Relaxed point defects in BaSrO2 (R-3m)

Each is one defect in a periodic cell, named by the atoms that it adds and removes. Nearby atoms may have rearranged, and its site needn't be the most stable one. Unless it was free, the lattice is the bulk crystal's, which may come from another functional.

One interstitial S atom (Ba12O24SSr12, charge +1, atomic moments summing to 0.8 μB), loosely relaxed in r2SCAN:
49
Lattice="-7.5508 2.1797 -6.2068 -1.8877 -7.629 -6.2068 -9.4385 1.0899 6.2068" pbc="T T T"
Sr -9.493 -3.518 -9.19
O -5.776 -5.47 -7.916
O -7.588 -2.171 -7.876
O -11.339 -2.149 -7.937
O -9.512 -5.525 -7.812
Ba -3.988 -4.438 -6.43
Ba -9.499 -1.078 -6.258
Ba -1.969 -7.593 -6.163
Ba -7.657 -4.39 -6.157
Ba -15.151 -4.346 -6.187
Ba -11.398 -4.337 -6.175
Ba -13.27 -1.096 -6.177
Ba -5.709 -1.113 -6.165
O -7.619 -6.535 -4.585
O -3.809 -6.526 -4.556
O -13.285 -3.266 -4.558
O -9.486 -3.241 -4.578
O -5.709 -3.238 -4.558
O -11.365 0.01 -4.577
O -7.599 0.015 -4.58
O -17.059 -3.293 -4.535
Sr -13.267 -5.477 -3.152
Sr -9.45 -5.425 -3.151
Sr -15.19 -2.143 -3.151
Sr -5.675 -5.409 -3.125
Sr -11.402 -2.181 -3.129
Sr -7.65 -2.15 -3.142
Sr -13.239 1.133 -3.15
Sr -9.499 1.054 -3.143
Sr -5.756 1.082 -3.078
Sr -4.059 -2.036 -2.979
O -9.539 -1.102 -1.785
O -11.403 -4.351 -1.672
O -7.528 -4.345 -1.724
O -13.282 -1.096 -1.673
O -1.936 -1.06 -1.677
O -11.338 2.262 -1.727
O -5.806 -1.048 -1.605
O -15.062 2.249 -1.626
Ba -9.405 -3.453 -0.218
Ba -11.51 0.191 -0.221
Ba -7.789 -0.093 0.044
Ba -3.892 -0.011 0.051
O -10.147 -1.448 1.12
S -11.446 -2.2 1.727
O -7.434 -2.206 1.717
O -13.31 1.107 1.676
O -9.444 1.268 1.714
Sr -9.296 -0.974 3.319

One interstitial S atom (Ba12O24SSr12, charge +3, atomic moments summing to 0.8 μB), loosely relaxed in r2SCAN:
49
Lattice="-7.5508 2.1797 -6.2068 -1.8877 -7.629 -6.2068 -9.4385 1.0899 6.2068" pbc="T T T"
Sr -7.023 -6.003 -9.586
Sr -9.478 -3.221 -9.336
O -9.553 -5.314 -7.946
O -5.605 -5.359 -7.836
O -11.34 -2.061 -7.828
O -7.577 -2.128 -7.813
Ba -7.605 -4.388 -6.309
Ba -15.05 -4.301 -6.345
Ba -9.546 -1.102 -6.267
Ba -11.363 -4.325 -6.225
Ba -5.652 -1.086 -6.181
Ba -13.273 -1.084 -6.138
O -3.846 -6.563 -4.603
O -9.558 -3.307 -4.586
O -5.733 -3.274 -4.576
O -17.01 -3.048 -4.642
O -11.35 0.04 -4.574
O -7.591 -6.508 -4.523
O -13.275 -3.172 -4.53
O -7.126 -0.031 -3.822
Sr -7.747 -2.597 -3.218
Sr -3.721 -2.18 -3.188
Sr -13.15 -5.394 -3.084
Sr -5.653 -5.413 -3.142
Sr -11.366 -2.137 -3.105
Sr -15.048 -1.962 -3.079
Sr -13.22 1.139 -3.064
Sr -9.584 1.197 -3.054
Sr -9.51 -5.46 -3.025
S -6.863 -0.1 -2.278
O -5.815 -1.237 -2.005
O -9.419 -1.069 -1.773
O -7.566 -4.377 -1.664
O -11.343 2.215 -1.692
O -11.318 -4.371 -1.597
O -1.947 -1.065 -1.589
O -13.246 -0.984 -1.594
O -15.162 2.201 -1.59
Ba -11.35 -6.434 -0.026
Ba -13.235 -3.218 0
Ba -9.458 -3.154 0.017
Ba -11.34 0.04 0.015
Ba -3.791 0.059 0.031
Ba -7.72 0.1 0.418
O -13.16 1.141 1.637
O -11.335 -2.104 1.679
O -7.545 -2.092 1.708
O -9.503 1.145 1.762
Sr -9.517 -1.079 3.218

One interstitial F atom (Ba12FO24Sr12, charge -1), relaxed in r2SCAN:
49
Lattice="-7.5508 2.1797 -6.2068 -1.8877 -7.629 -6.2068 -9.4385 1.0899 6.2068" pbc="T T T"
Sr -9.412 -3.273 -9.308
O -9.486 -5.475 -7.86
O -11.324 -2.178 -7.86
O -5.661 -5.42 -7.834
O -7.524 -2.195 -7.835
Ba -15.102 -4.357 -6.203
Ba -11.329 -4.363 -6.218
Ba -7.562 -4.367 -6.202
Ba -9.433 -1.096 -6.207
O -7.574 -6.572 -4.558
O -3.773 -6.55 -4.553
O -17.013 -3.283 -4.556
O -13.19 -3.258 -4.577
O -9.479 -3.27 -4.562
O -11.295 0.016 -4.594
O -7.559 0.007 -4.551
O -5.929 -3.42 -4.458
Sr -5.693 -5.453 -3.103
Sr -13.215 -5.428 -3.115
Sr -9.439 -5.446 -3.107
Sr -15.088 -2.173 -3.114
Sr -11.336 -2.169 -3.115
Sr -7.572 -2.205 -3.1
Sr -3.771 -2.178 -3.055
Sr -13.208 1.074 -3.116
Sr -9.429 1.097 -3.12
Sr -5.654 1.117 -3.101
O -13.218 -1.092 -1.885
O -11.312 -4.357 -1.661
O -7.548 -4.36 -1.652
O -9.46 -1.078 -1.667
O -5.66 -1.089 -1.655
O -15.089 2.193 -1.665
O -11.329 2.157 -1.668
O -1.889 -1.089 -1.65
Ba -11.317 -6.538 -0.006
Ba -13.209 -3.328 -0.03
Ba -9.434 -3.272 0
Ba -5.672 -3.273 -0.003
Ba -15.15 0.034 -0.031
Ba -11.267 0.035 -0.036
Ba -7.55 -0.002 -0.013
Ba -3.782 0.007 0.004
F -13.21 -1.089 0.865
O -7.53 -2.164 1.631
O -9.425 1.095 1.665
O -11.065 -2.326 1.768
O -13.211 1.386 1.771
Sr -9.423 -1.103 3.096

One interstitial F atom (Ba12FO24Sr12, charge +1), loosely relaxed in r2SCAN:
49
Lattice="-7.5508 2.1797 -6.2068 -1.8877 -7.629 -6.2068 -9.4385 1.0899 6.2068" pbc="T T T"
Sr -9.467 -3.277 -9.278
F -8.939 -6.014 -8.316
O -5.622 -5.489 -7.904
O -7.536 -2.259 -7.889
O -11.364 -2.143 -7.844
O -10.172 -5.026 -7.299
Ba -15.155 -4.381 -6.334
Ba -7.601 -4.41 -6.194
Ba -9.412 -1.098 -6.184
Ba -7.532 2.139 -6.146
Ba -11.615 -4.122 -5.954
O -7.542 -6.557 -4.564
O -16.927 -3.302 -4.563
O -5.713 -3.329 -4.614
O -7.484 -0.069 -4.621
O -3.737 -6.576 -4.502
O -9.477 -3.271 -4.525
O -11.287 -0.019 -4.538
O -13.245 -3.286 -4.45
Sr -5.304 0.919 -3.321
Sr -5.656 -5.454 -3.109
Sr -9.447 -5.437 -3.112
Sr -3.717 -2.272 -3.118
Sr -15.133 -2.2 -3.1
Sr -7.518 -2.16 -3.124
Sr -13.206 1.064 -3.117
Sr -9.464 1.11 -3.067
Sr -13.127 -5.541 -3.015
Sr -11.27 -2.117 -3.016
O -11.3 -4.372 -1.661
O -13.192 -1.126 -1.673
O -9.382 -1.084 -1.67
O -5.572 -1.13 -1.714
O -1.879 -1.129 -1.65
O -15.097 2.151 -1.663
O -11.385 2.154 -1.669
O -7.52 -4.385 -1.646
Ba -5.711 -3.151 -0.062
Ba -15.084 -0.069 -0.068
Ba -13.205 -3.297 -0.013
Ba -9.435 -3.287 0.02
Ba -11.272 -0.01 -0.026
Ba -7.578 0.049 0.04
Ba -3.764 0 0.002
O -7.563 -2.145 1.642
O -13.043 0.992 1.571
O -11.312 -2.267 1.694
O -9.439 1.095 1.695
Sr -9.429 -1.101 3.117

One interstitial F atom (Ba12FO24Sr12, atomic moments summing to 0.8 μB), loosely relaxed in r2SCAN:
49
Lattice="-7.5508 2.1797 -6.2068 -1.8877 -7.629 -6.2068 -9.4385 1.0899 6.2068" pbc="T T T"
Sr -9.427 -3.275 -9.307
O -9.466 -5.459 -7.876
O -11.329 -2.168 -7.864
O -5.654 -5.433 -7.839
O -7.531 -2.183 -7.846
Ba -11.329 -4.356 -6.209
Ba -7.56 -4.367 -6.209
Ba -15.113 -4.345 -6.214
Ba -13.219 -1.092 -6.186
Ba -9.423 -1.092 -6.198
O -7.565 -6.559 -4.564
O -3.768 -6.543 -4.551
O -17.032 -3.291 -4.556
O -13.197 -3.264 -4.582
O -9.463 -3.268 -4.565
O -11.304 0.009 -4.592
O -5.915 -3.417 -4.459
O -7.556 0.01 -4.549
Sr -5.675 -5.476 -3.098
Sr -13.202 -5.423 -3.113
Sr -9.436 -5.444 -3.112
Sr -15.104 -2.184 -3.12
Sr -11.336 -2.179 -3.114
Sr -7.576 -2.177 -3.1
Sr -13.212 1.081 -3.118
Sr -9.443 1.092 -3.123
Sr -5.659 1.108 -3.099
Sr -3.785 -2.172 -3.002
O -13.224 -1.094 -1.874
O -11.318 -4.367 -1.655
O -7.555 -4.346 -1.658
O -9.458 -1.085 -1.67
O -5.657 -1.095 -1.653
O -1.891 -1.093 -1.671
O -15.103 2.186 -1.66
O -11.332 2.162 -1.663
Ba -13.213 -3.307 -0.04
Ba -9.417 -3.287 -0.015
Ba -15.136 0.015 -0.033
Ba -11.272 0.022 -0.041
Ba -7.553 -0.007 -0.007
Ba -3.77 0.012 0.019
Ba -0.001 -0.004 -0.002
F -13.206 -1.09 0.924
O -7.538 -2.168 1.631
O -11.058 -2.328 1.718
O -9.422 1.098 1.661
O -13.21 1.384 1.748
Sr -9.409 -1.094 3.093

One interstitial C atom (Ba12CO24Sr12, charge +2), loosely relaxed in r2SCAN:
49
Lattice="-7.5508 2.1797 -6.2068 -1.8877 -7.629 -6.2068 -9.4385 1.0899 6.2068" pbc="T T T"
Sr -9.454 -3.268 -9.251
O -9.449 -5.387 -7.926
O -11.41 -2.181 -7.901
O -7.502 -2.159 -7.921
O -5.584 -5.452 -7.842
Ba -7.587 -4.377 -6.22
Ba -15.082 -4.333 -6.222
Ba -11.314 -4.339 -6.23
Ba -9.423 -1.122 -6.228
Ba -5.646 -1.106 -6.182
Ba -18.815 -4.333 -6.137
Ba -13.204 -1.126 -6.137
O -7.442 -6.602 -4.605
O -3.745 -6.501 -4.592
O -5.768 -3.34 -4.61
O -17.077 -3.205 -4.592
O -9.442 -3.189 -4.591
O -11.272 0.015 -4.583
O -7.593 0.012 -4.58
O -13.207 -3.287 -4.525
Sr -13.172 -5.437 -3.226
Sr -5.686 -5.504 -3.112
Sr -9.399 -5.419 -3.131
Sr -15.095 -2.231 -3.117
Sr -11.342 -2.173 -3.1
Sr -7.693 -2.142 -3.129
Sr -13.071 1.073 -3.11
Sr -9.41 1.106 -3.115
Sr -5.662 1.119 -3.107
Sr -4.33 -2.323 -3.029
O -2.011 -1.43 -2.17
O -13.188 -1.084 -1.652
O -11.323 2.163 -1.656
O -11.332 -4.388 -1.64
O -7.609 -4.251 -1.639
O -9.483 -1.092 -1.648
O -5.718 -1.016 -1.629
O -15.008 2.227 -1.638
Ba -13.241 -3.29 -0.095
Ba -9.407 -3.255 -0.079
Ba -7.553 0.033 -0.045
Ba -3.778 -0.007 0.008
Ba -11.302 0.082 -0.004
O -7.487 -2.237 1.615
O -13.368 1.191 1.606
O -9.21 1.224 1.605
O -11.417 -1.729 2.28
C -11.322 -0.477 2.726
Sr -8.909 -1.151 3.138

One interstitial C atom (Ba12CO24Sr12, charge +4), loosely relaxed in r2SCAN:
49
Lattice="-7.5508 2.1797 -6.2068 -1.8877 -7.629 -6.2068 -9.4385 1.0899 6.2068" pbc="T T T"
Sr -9.436 -3.357 -9.23
O -9.434 -5.446 -7.905
O -5.618 -5.4 -7.81
O -11.316 -2.3 -7.811
O -7.483 -2.167 -7.806
Ba -15.072 -4.359 -6.223
Ba -11.347 -4.381 -6.246
Ba -7.541 -4.354 -6.175
Ba -9.417 -1.127 -6.206
Ba -13.242 -1.104 -6.118
O -7.57 -6.567 -4.598
O -3.721 -6.475 -4.597
O -17.04 -3.297 -4.578
O -13.204 -3.267 -4.581
O -9.47 -3.273 -4.6
O -11.265 0.036 -4.605
O -7.47 0.013 -4.596
O -5.684 -3.281 -4.529
Sr -11.287 -2.179 -3.196
Sr -13.194 1.122 -3.194
Sr -9.386 1.121 -3.218
Sr -5.668 -5.514 -3.123
Sr -15.106 -2.183 -3.091
Sr -7.611 -2.152 -3.118
Sr -9.335 -5.387 -3.011
Sr -13.187 -5.108 -2.98
Sr -5.74 1.14 -3.023
Sr -4.125 -2.383 -2.902
O -1.933 -1.12 -2.378
O -13.267 -1.121 -1.73
O -9.394 -1.109 -1.725
O -11.322 2.23 -1.726
O -7.615 -4.397 -1.579
O -11.27 -4.31 -1.647
O -5.761 -1.02 -1.605
O -15.028 2.206 -1.647
Ba -11.33 0 -0.489
Ba -11.275 -6.511 -0.003
Ba -13.212 -3.19 0.045
Ba -9.423 -3.241 -0.016
Ba -15.029 -0.035 0.046
Ba -7.581 -0.008 -0.038
Ba -3.799 0.039 0.001
O -7.544 -2.173 1.626
O -11.388 -1.393 1.927
O -12.558 0.634 1.926
O -10.218 0.634 1.907
C -11.385 -0.039 2.392
Sr -9.125 -1.24 3.231

One interstitial C atom (Ba12CO24Sr12, atomic moments summing to 1.1 μB), loosely relaxed in r2SCAN:
49
Lattice="-7.5508 2.1797 -6.2068 -1.8877 -7.629 -6.2068 -9.4385 1.0899 6.2068" pbc="T T T"
Sr -9.496 -3.331 -9.279
O -5.874 -5.514 -8.021
O -9.511 -5.435 -7.902
O -11.36 -2.149 -7.884
O -7.52 -2.168 -7.838
Ba -4.049 -4.488 -6.535
Ba -9.441 -1.054 -6.276
Ba -1.921 -7.539 -6.167
Ba -15.123 -4.328 -6.198
Ba -11.367 -4.33 -6.205
Ba -7.629 -4.34 -6.218
Ba -5.638 -1.107 -6.171
O -7.577 -6.512 -4.562
O -17.04 -3.2 -4.56
O -13.237 -3.243 -4.555
O -9.485 -3.239 -4.578
O -11.363 0.016 -4.579
O -7.604 0.011 -4.594
O -3.863 -6.594 -4.549
O -5.792 -3.25 -4.545
Sr -13.245 -5.495 -3.162
Sr -5.673 -5.412 -3.152
Sr -15.186 -2.124 -3.167
Sr -5.736 1.089 -3.165
Sr -9.439 -5.376 -3.121
Sr -11.374 -2.165 -3.132
Sr -7.613 -2.157 -3.138
Sr -3.891 -2.129 -3.073
Sr -13.188 1.115 -3.115
Sr -9.483 1.092 -3.14
O -11.363 -4.354 -1.725
O -7.603 -4.324 -1.658
O -13.268 -1.065 -1.728
O -9.484 -1.066 -1.671
O -5.725 -1.096 -1.696
O -11.357 2.185 -1.658
O -1.901 -1 -1.614
O -15.022 2.275 -1.595
Ba -9.437 -3.235 -0.061
Ba -11.343 0.044 -0.067
Ba -5.707 -3.257 0.005
Ba -7.586 0.02 -0.013
Ba -3.839 -0.008 -0.019
C -11.81 -2.419 1.337
O -13.222 1.082 1.645
O -7.55 -2.11 1.664
O -9.42 1.127 1.66
O -10.929 -1.871 2.077
Sr -9.199 -0.913 3.263

One interstitial C atom (Ba12CO24Sr12, charge -2), loosely relaxed in r2SCAN:
49
Lattice="-7.5508 2.1797 -6.2068 -1.8877 -7.629 -6.2068 -9.4385 1.0899 6.2068" pbc="T T T"
Sr -9.415 -3.292 -9.293
O -9.924 -5.715 -8.265
O -5.481 -5.435 -7.891
O -11.332 -2.194 -7.879
O -7.447 -2.027 -7.899
C -8.964 -5.18 -7.476
Ba -11.304 -4.421 -6.268
Ba -9.42 -1.231 -6.264
Ba -15.085 -4.351 -6.218
Ba -7.597 2.153 -6.185
Ba -7.347 -4.247 -6.011
O -11.436 -0.068 -4.651
O -3.862 -6.534 -4.621
O -16.998 -3.272 -4.576
O -7.577 -0.072 -4.611
O -13.221 -3.262 -4.543
O -7.491 -6.574 -4.418
O -9.442 -3.209 -4.425
O -5.492 -3.168 -4.383
Sr -9.684 0.951 -3.28
Sr -9.418 -5.44 -3.151
Sr -5.631 -5.467 -3.075
Sr -13.191 -5.439 -3.096
Sr -15.124 -2.202 -3.062
Sr -11.365 -2.239 -3.116
Sr -7.558 -2.151 -3.081
Sr -3.735 -2.158 -3.061
Sr -13.289 1.083 -3.121
Sr -5.672 1.12 -3.098
O -7.569 -4.372 -1.669
O -9.542 -1.133 -1.702
O -5.687 -1.093 -1.681
O -11.42 2.11 -1.706
O -11.304 -4.378 -1.638
O -13.223 -1.096 -1.636
O -1.883 -1.088 -1.625
O -15.109 2.2 -1.644
Ba -7.596 0.049 -0.059
Ba -3.898 0.083 -0.067
Ba -13.183 -3.259 0.029
Ba -9.418 -3.254 -0.014
Ba -5.69 -3.282 -0.014
Ba -15.076 0.023 0.029
Ba -11.315 0.005 -0.014
O -11.273 -2.173 1.679
O -7.55 -2.195 1.665
O -13.174 1.131 1.684
O -9.439 1.095 1.681
Sr -9.425 -1.07 3.099

One interstitial C atom (Ba12CO24Sr12, charge -1, atomic moments summing to 0.5 μB), loosely relaxed in r2SCAN:
49
Lattice="-7.5508 2.1797 -6.2068 -1.8877 -7.629 -6.2068 -9.4385 1.0899 6.2068" pbc="T T T"
Sr -9.486 -3.287 -9.325
O -5.864 -5.522 -8.016
O -9.52 -5.433 -7.911
O -11.347 -2.148 -7.895
O -7.521 -2.167 -7.823
Ba -4.022 -4.458 -6.467
Ba -9.431 -1.04 -6.255
Ba -1.94 -7.48 -6.162
Ba -15.118 -4.326 -6.206
Ba -11.373 -4.336 -6.216
Ba -7.625 -4.348 -6.239
Ba -5.604 -1.145 -6.163
O -7.586 -6.516 -4.579
O -17.008 -3.227 -4.55
O -13.236 -3.236 -4.558
O -9.487 -3.237 -4.588
O -11.359 0.008 -4.585
O -7.594 0.017 -4.594
O -3.912 -6.633 -4.531
O -5.863 -3.272 -4.533
Sr -13.244 -5.47 -3.152
Sr -5.689 -5.416 -3.151
Sr -5.733 1.096 -3.159
Sr -9.442 -5.374 -3.111
Sr -11.365 -2.163 -3.119
Sr -7.613 -2.161 -3.121
Sr -15.174 -2.13 -3.146
Sr -3.845 -2.148 -3.118
Sr -13.19 1.118 -3.112
Sr -9.489 1.093 -3.127
O -11.362 -4.37 -1.786
O -13.273 -1.053 -1.779
O -7.598 -4.34 -1.662
O -9.496 -1.076 -1.668
O -5.728 -1.1 -1.704
O -11.367 2.192 -1.659
O -1.897 -0.998 -1.612
O -15.028 2.265 -1.58
Ba -5.705 -3.253 -0.013
Ba -9.462 -3.222 0.004
Ba -11.348 0.018 -0.007
Ba -7.594 0.019 -0.018
Ba -3.842 -0.006 -0.032
C -11.82 -2.425 1.293
O -7.523 -2.103 1.669
O -13.232 1.116 1.657
O -9.402 1.136 1.662
O -10.902 -1.884 2.049
Sr -9.222 -0.92 3.268

One interstitial C atom (Ba12CO24Sr12, charge +1, atomic moments summing to 0.6 μB), loosely relaxed in r2SCAN:
49
Lattice="-7.5508 2.1797 -6.2068 -1.8877 -7.629 -6.2068 -9.4385 1.0899 6.2068" pbc="T T T"
Sr -9.47 -3.428 -9.237
O -5.856 -5.517 -7.992
O -9.509 -5.454 -7.884
O -7.548 -2.167 -7.865
O -11.342 -2.145 -7.917
Ba -9.445 -1.048 -6.287
Ba -1.93 -7.544 -6.18
Ba -15.12 -4.326 -6.196
Ba -11.366 -4.321 -6.196
Ba -7.616 -4.345 -6.199
Ba -5.653 -1.105 -6.179
O -7.58 -6.51 -4.552
O -3.825 -6.535 -4.55
O -9.475 -3.251 -4.578
O -17.046 -3.208 -4.562
O -5.742 -3.245 -4.55
O -11.365 0.025 -4.576
O -7.595 0.019 -4.591
O -13.24 -3.241 -4.549
Sr -13.245 -5.514 -3.186
Sr -5.647 -5.394 -3.153
Sr -11.359 -2.158 -3.161
Sr -15.209 -2.112 -3.184
Sr -9.477 1.083 -3.151
Sr -9.43 -5.384 -3.125
Sr -7.616 -2.144 -3.147
Sr -13.191 1.134 -3.128
Sr -5.729 1.094 -3.142
Sr -3.962 -2.071 -3.037
O -11.358 -4.323 -1.702
O -7.603 -4.311 -1.654
O -13.235 -1.073 -1.698
O -9.499 -1.076 -1.665
O -5.737 -1.083 -1.678
O -11.345 2.178 -1.657
O -1.914 -1.018 -1.647
O -15.017 2.272 -1.6
Ba -13.48 -3.381 -0.407
Ba -9.409 -3.275 -0.127
Ba -11.362 0.098 -0.136
Ba -5.688 -3.255 0.008
Ba -7.587 0.022 -0.022
Ba -3.836 0.002 0.008
C -11.829 -2.439 1.434
O -13.229 1.071 1.643
O -7.589 -2.125 1.66
O -9.452 1.089 1.655
O -10.992 -1.923 2.151
Sr -9.174 -0.894 3.263

One interstitial C atom (Ba12CO24Sr12, charge +3, atomic moments summing to 0.8 μB), loosely relaxed in r2SCAN:
49
Lattice="-7.5508 2.1797 -6.2068 -1.8877 -7.629 -6.2068 -9.4385 1.0899 6.2068" pbc="T T T"
Sr -9.444 -3.336 -9.239
O -9.441 -5.419 -7.91
O -11.35 -2.207 -7.892
O -7.516 -2.161 -7.912
O -5.575 -5.441 -7.845
Ba -15.089 -4.353 -6.213
Ba -11.317 -4.359 -6.229
Ba -7.563 -4.365 -6.22
Ba -18.824 -4.324 -6.152
Ba -9.425 -1.135 -6.225
Ba -5.631 -1.118 -6.169
Ba -13.214 -1.117 -6.145
O -7.496 -6.587 -4.605
O -3.74 -6.492 -4.599
O -13.205 -3.271 -4.561
O -5.761 -3.331 -4.573
O -17.053 -3.245 -4.592
O -9.459 -3.22 -4.615
O -11.263 0.027 -4.604
O -7.551 0.004 -4.59
Sr -13.174 -5.295 -3.177
Sr -9.395 1.106 -3.155
Sr -5.688 -5.515 -3.113
Sr -9.428 -5.44 -3.111
Sr -15.095 -2.215 -3.107
Sr -11.327 -2.162 -3.129
Sr -7.697 -2.162 -3.12
Sr -13.092 1.088 -3.146
Sr -5.666 1.096 -3.089
Sr -4.318 -2.325 -3.001
O -1.942 -1.26 -2.245
O -13.19 -1.077 -1.675
O -9.484 -1.089 -1.664
O -11.316 2.187 -1.679
O -11.331 -4.353 -1.64
O -7.624 -4.327 -1.622
O -5.752 -1.035 -1.616
O -14.998 2.214 -1.621
Ba -11.319 0.101 -0.153
Ba -13.251 -3.263 -0.079
Ba -9.399 -3.262 -0.082
Ba -7.573 0.02 -0.033
Ba -3.806 0.019 0.026
O -7.488 -2.234 1.622
O -9.402 1.015 1.749
O -13.21 0.966 1.774
O -11.37 -1.528 2.162
C -11.362 -0.345 2.685
Sr -8.926 -1.174 3.164
